Relaxed crystal structures

TiSn3O5 (I4/mmm), relaxed in r2SCAN+rVV10:
{"group": "I4/mmm", "cell": {"a": 7.053, "c": 12.115}, "sites": [["Ti", "4e", 0, 0, 0.1691], ["Sn", "4d", 0, 0.5, 0.25], ["Sn", "8h", 0.2557, 0.2557, 0], ["O", "4e", 0, 0, 0.3082], ["O", "16n", 0, 0.2645, 0.1125]]}

TiSn3O5 (P21/c), relaxed in r2SCAN+rVV10:
{"group": "P2_1/c", "cell": {"a": 21.253, "b": 5.024, "c": 5.4, "beta": 84.25}, "sites": [["Ti", "4e", 0.3112, -0.0031, 0.9889], ["Sn", "4e", 0.0561, 0.0228, 0.2286], ["Sn", "4e", 0.1941, -0.0022, 0.678], ["Sn", "4e", 0.4288, 0.0038, 0.2798], ["O", "4e", -0.0102, 0.2503, 0.0027], ["O", "4e", 0.3407, 0.306, 0.7565], ["O", "4e", 0.2818, 0.6955, 0.1975], ["O", "4e", 0.3972, 0.8489, 0.9484], ["O", "4e", 0.2265, 0.1529, 0.0052]]}

TiSn3O5 (C2/m), relaxed in r2SCAN+rVV10:
{"group": "I2/m", "cell": {"a": 3.809, "b": 3.728, "c": 41.57, "beta": 89.08}, "sites": [["Ti", "4i", 0.7255, 0, 0.0287], ["O", "4i", 0.2969, 0, 0.5384], ["O", "4i", 0.2515, 0, 0.0191], ["O", "4i", 0.6723, 0, 0.077], ["Sn", "4i", 0.4173, 0, 0.5883], ["Sn", "4i", 0.5144, 0, 0.1643], ["O", "4i", 0.0107, 0, 0.1918], ["O", "4i", 0.01, 0, 0.6928], ["Sn", "4i", 0.5054, 0, 0.7202]]}

TiSn3O5 (P21/c), relaxed in r2SCAN+rVV10:
{"group": "P2_1/c", "cell": {"a": 39.614, "b": 5.213, "c": 5.362, "beta": 89.04}, "sites": [["Ti", "4e", 0.0293, -0.0422, 0.1797], ["Ti", "4e", 0.0914, 0.0269, 0.4064], ["O", "4e", 0.047, 0.3466, 0.9367], ["O", "4e", 0.0128, 0.6711, 0.3508], ["O", "4e", 0.108, 0.3104, 0.2242], ["O", "4e", 0.0738, 0.6667, 0.6405], ["O", "4e", 0.1353, 0.8465, 0.4313], ["Sn", "4e", 0.1538, -0.0142, 0.7691], ["Sn", "4e", 0.2273, 0.9923, 0.2836], ["Sn", "4e", 0.2863, 0.0061, 0.7765], ["O", "4e", 0.255, 0.2498, 0.0303], ["O", "4e", 0.2586, 0.7501, 0.0301], ["Sn", "4e", 0.3491, 0.9955, 0.2687], ["Sn", "4e", 0.408, 0.0041, 0.7614], ["O", "4e", 0.3774, 0.25, 0.0152], ["O", "4e", 0.3797, 0.75, 0.0149], ["Sn", "4e", 0.4706, 0.9964, 0.2536], ["O", "4e", 0.499, 0.25, 0.0001]]}

TiSn3O5 (P21/c), relaxed in r2SCAN+rVV10:
{"group": "P2_1/c", "cell": {"a": 38.974, "b": 5.381, "c": 5.394, "beta": 89.69}, "sites": [["Ti", "4e", 0.0302, 0.8893, 0.868], ["Ti", "4e", 0.0903, 0.3933, 0.0841], ["O", "4e", 0.0566, 0.8578, 0.5519], ["O", "4e", 0.0056, 0.876, 0.1889], ["O", "4e", 0.1147, 0.3502, 0.7694], ["O", "4e", 0.064, 0.3609, 0.4084], ["O", "4e", 0.1294, 0.8686, 0.6266], ["Sn", "4e", 0.1561, 0.9228, 0.2926], ["Sn", "4e", 0.2268, 0.0057, 0.7606], ["Sn", "4e", 0.2854, -0.004, 0.2581], ["O", "4e", 0.257, 0.2498, 0.0091], ["O", "4e", 0.2551, 0.7502, 0.0095], ["Sn", "4e", 0.3488, 0.0011, 0.7559], ["Sn", "4e", 0.4073, -0.0008, 0.2536], ["O", "4e", 0.3783, 0.25, 0.0047], ["O", "4e", 0.3778, 0.75, 0.0048], ["Sn", "4e", 0.4707, 0.0005, 0.7511], ["O", "4e", 0.5002, 0.25, 0]]}

TiSn3O5 (C2/c), relaxed in r2SCAN+rVV10:
{"group": "C2/c", "cell": {"a": 17.59, "b": 12.021, "c": 5.87, "beta": 76.16}, "sites": [["Ti", "4e", 0, 0.007, 0.25], ["Ti", "4e", 0, 0.4984, 0.25], ["Sn", "8f", 0.9306, 0.2561, 0.0456], ["Sn", "8f", 0.1691, 0.0943, 0.8435], ["Sn", "8f", 0.323, 0.0965, 0.1181], ["O", "8f", 0.1132, 0.0234, 0.174], ["O", "8f", 0.0052, 0.11, 0.9814], ["O", "4e", 0, 0.3344, 0.25], ["O", "4e", 0, 0.6634, 0.25], ["O", "8f", 0.2669, -0.0025, 0.9065], ["O", "8f", 0.4237, 0.9902, 0.054]]}

TiSn3O5 (P-1), relaxed in r2SCAN+rVV10:
{"group": "P-1", "cell": {"a": 11.398, "b": 9.853, "c": 5.868, "alpha": 102.64, "beta": 79.7, "gamma": 112.21}, "sites": [["Ti", "2i", 0.005, 0.0066, 0.2538], ["Ti", "2i", 0.4987, 0.4978, 0.2499], ["Sn", "2i", 0.2033, 0.3454, 0.0432], ["Sn", "2i", 0.3093, 0.1681, 0.4486], ["Sn", "2i", 0.2445, 0.9342, 0.8632], ["Sn", "2i", 0.92, 0.2916, 0.6589], ["Sn", "2i", 0.414, 0.8004, 0.1436], ["Sn", "2i", 0.754, 0.4294, 0.3842], ["O", "2i", 0.1167, 0.8905, 0.174], ["O", "2i", 0.9163, 0.1489, 0.3295], ["O", "2i", 0.1107, 0.1083, 0.9901], ["O", "2i", 0.1045, 0.1212, 0.5198], ["O", "2i", 0.3346, 0.3328, 0.2462], ["O", "2i", 0.6625, 0.6658, 0.253], ["O", "2i", 0.2729, 0.7362, 0.9109], ["O", "2i", 0.7313, 0.2643, 0.5876], ["O", "2i", 0.4285, 0.5833, 0.0549], ["O", "2i", 0.5538, 0.3989, 0.4447]]}

TiSn3O5 (C2/m), relaxed in r2SCAN+rVV10:
{"group": "C2/m", "cell": {"a": 155.682, "b": 3.829, "c": 3.727, "beta": 90.15}, "sites": [["Ti", "4i", 0.0078, 0, 0.7509], ["Ti", "4i", 0.5228, 0, 0.7526], ["Ti", "4i", 0.5385, 0, 0.2501], ["Ti", "4i", 0.0531, 0, 0.2783], ["O", "4i", 0.0051, 0, 0.2505], ["O", "4i", 0.5102, 0, 0.751], ["O", "4i", 0.0204, 0, 0.7525], ["O", "4i", 0.5255, 0, 0.253], ["O", "4i", 0.5357, 0, 0.755], ["O", "4i", 0.0408, 0, 0.269], ["O", "4i", 0.551, 0, 0.2359], ["O", "4i", 0.0563, 0, 0.7367], ["Sn", "4i", 0.0735, 0, 0.2301], ["Sn", "4i", 0.1042, 0, 0.2341], ["Sn", "4i", 0.135, 0, 0.2375], ["Sn", "4i", 0.1657, 0, 0.2408], ["Sn", "4i", 0.1965, 0, 0.2442], ["Sn", "4i", 0.2272, 0, 0.2475], ["Sn", "4i", 0.5883, 0, 0.7324], ["Sn", "4i", 0.619, 0, 0.7357], ["Sn", "4i", 0.6498, 0, 0.7391], ["Sn", "4i", 0.6805, 0, 0.7424], ["Sn", "4i", 0.7113, 0, 0.7458], ["Sn", "4i", 0.742, 0, 0.7491], ["O", "4i", 0.081, 0, 0.732], ["O", "4i", 0.1118, 0, 0.7349], ["O", "4i", 0.1425, 0, 0.7383], ["O", "4i", 0.1733, 0, 0.7416], ["O", "4i", 0.204, 0, 0.745], ["O", "4i", 0.2348, 0, 0.7483], ["O", "4i", 0.5807, 0, 0.2315], ["O", "4i", 0.6115, 0, 0.2349], ["O", "4i", 0.6422, 0, 0.2382], ["O", "4i", 0.673, 0, 0.2416], ["O", "4i", 0.7037, 0, 0.2449], ["O", "4i", 0.7345, 0, 0.2483]]}

TiSn3O5 (P21/m), relaxed in r2SCAN+rVV10:
{"group": "P2_1/m", "cell": {"a": 3.792, "b": 3.776, "c": 77.944, "beta": 89.7}, "sites": [["Ti", "2e", -0.0016, 0.75, 0.0153], ["Ti", "2e", 0.4952, 0.75, 0.0456], ["Ti", "2e", 0.4919, 0.25, 0.0762], ["Ti", "2e", 0.9723, 0.25, 0.1067], ["O", "2e", -0.0011, 0.25, 0.0102], ["O", "2e", 0.4978, 0.75, 0.0203], ["O", "2e", -0.0044, 0.75, 0.0406], ["O", "2e", 0.4943, 0.25, 0.0508], ["O", "2e", 0.4932, 0.75, 0.0711], ["O", "2e", 0.9918, 0.25, 0.0812], ["O", "2e", 0.4937, 0.25, 0.1016], ["O", "2e", 0.0367, 0.75, 0.1116], ["O", "2e", 0.9396, 0.25, 0.1323], ["Sn", "2e", 0.1829, 0.75, 0.1379], ["Sn", "2e", 0.7837, 0.25, 0.1787], ["Sn", "2e", 0.7778, 0.25, 0.2401], ["Sn", "2e", 0.7713, 0.25, 0.3014], ["Sn", "2e", 0.7647, 0.25, 0.3627], ["Sn", "2e", 0.7581, 0.25, 0.424], ["Sn", "2e", 0.7516, 0.25, 0.4853], ["Sn", "2e", 0.2814, 0.75, 0.2083], ["Sn", "2e", 0.2746, 0.75, 0.2696], ["Sn", "2e", 0.2681, 0.75, 0.3309], ["Sn", "2e", 0.2615, 0.75, 0.3922], ["Sn", "2e", 0.255, 0.75, 0.4534], ["O", "2e", 0.2833, 0.25, 0.1935], ["O", "2e", 0.2762, 0.25, 0.2548], ["O", "2e", 0.2697, 0.25, 0.3161], ["O", "2e", 0.2631, 0.25, 0.3774], ["O", "2e", 0.2566, 0.25, 0.4387], ["O", "2e", 0.25, 0.25, 0.5], ["O", "2e", 0.7827, 0.75, 0.1936], ["O", "2e", 0.7762, 0.75, 0.2549], ["O", "2e", 0.7697, 0.75, 0.3162], ["O", "2e", 0.7631, 0.75, 0.3775], ["O", "2e", 0.7566, 0.75, 0.4388]]}

TiSn3O5 (P21/c), relaxed in r2SCAN+rVV10:
{"group": "P2_1/c", "cell": {"a": 17.129, "b": 11.935, "c": 5.886, "beta": 88.52}, "sites": [["Ti", "4e", 0.6677, 0.2547, 0.242], ["Ti", "4e", 0.3171, 0.2508, 0.2557], ["Sn", "4e", 0.8318, 0.3531, 0.948], ["Sn", "4e", 0.9793, 0.358, 0.3235], ["Sn", "4e", 0.1393, 0.3428, 0.9512], ["Sn", "4e", 0.498, 0.1538, 0.0109], ["Sn", "4e", 0.6094, 0.5159, -0.007], ["Sn", "4e", 0.7468, 0.4994, 0.485], ["O", "4e", 0.7812, 0.2646, 0.2285], ["O", "4e", 0.5525, 0.2593, 0.242], ["O", "4e", 0.6747, 0.3588, -0.0237], ["O", "4e", 0.6621, 0.1387, -0.0075], ["O", "4e", 0.3177, 0.4145, 0.2623], ["O", "4e", 0.3177, 0.0853, 0.2599], ["O", "4e", 0.2407, 0.2423, 1.0151], ["O", "4e", 0.3938, 0.2612, 1.0034], ["O", "4e", 0.9377, 0.2698, 0.0341], ["O", "4e", 0.0896, 0.2871, 0.2625]]}

TiSn3O5 (P2/c), relaxed in r2SCAN+rVV10:
{"group": "P2/c", "cell": {"a": 20.946, "b": 4.869, "c": 5.328, "beta": 92.89}, "sites": [["Ti", "4g", 0.0463, 0.2458, 0.4685], ["Sn", "4g", 0.1803, 0.2684, 0.9212], ["Sn", "4g", 0.3079, 0.2625, 0.4731], ["Sn", "4g", 0.4359, 0.2629, 0.9904], ["O", "2e", 0, 0.5577, 0.25], ["O", "2f", 0.5, 0.501, 0.25], ["O", "4g", 0.0524, 0.0839, 0.1386], ["O", "4g", 0.1236, 0.3912, 0.5325], ["O", "4g", 0.2446, 0.4894, 0.2098], ["O", "4g", 0.3719, 0.4936, 0.2343]]}
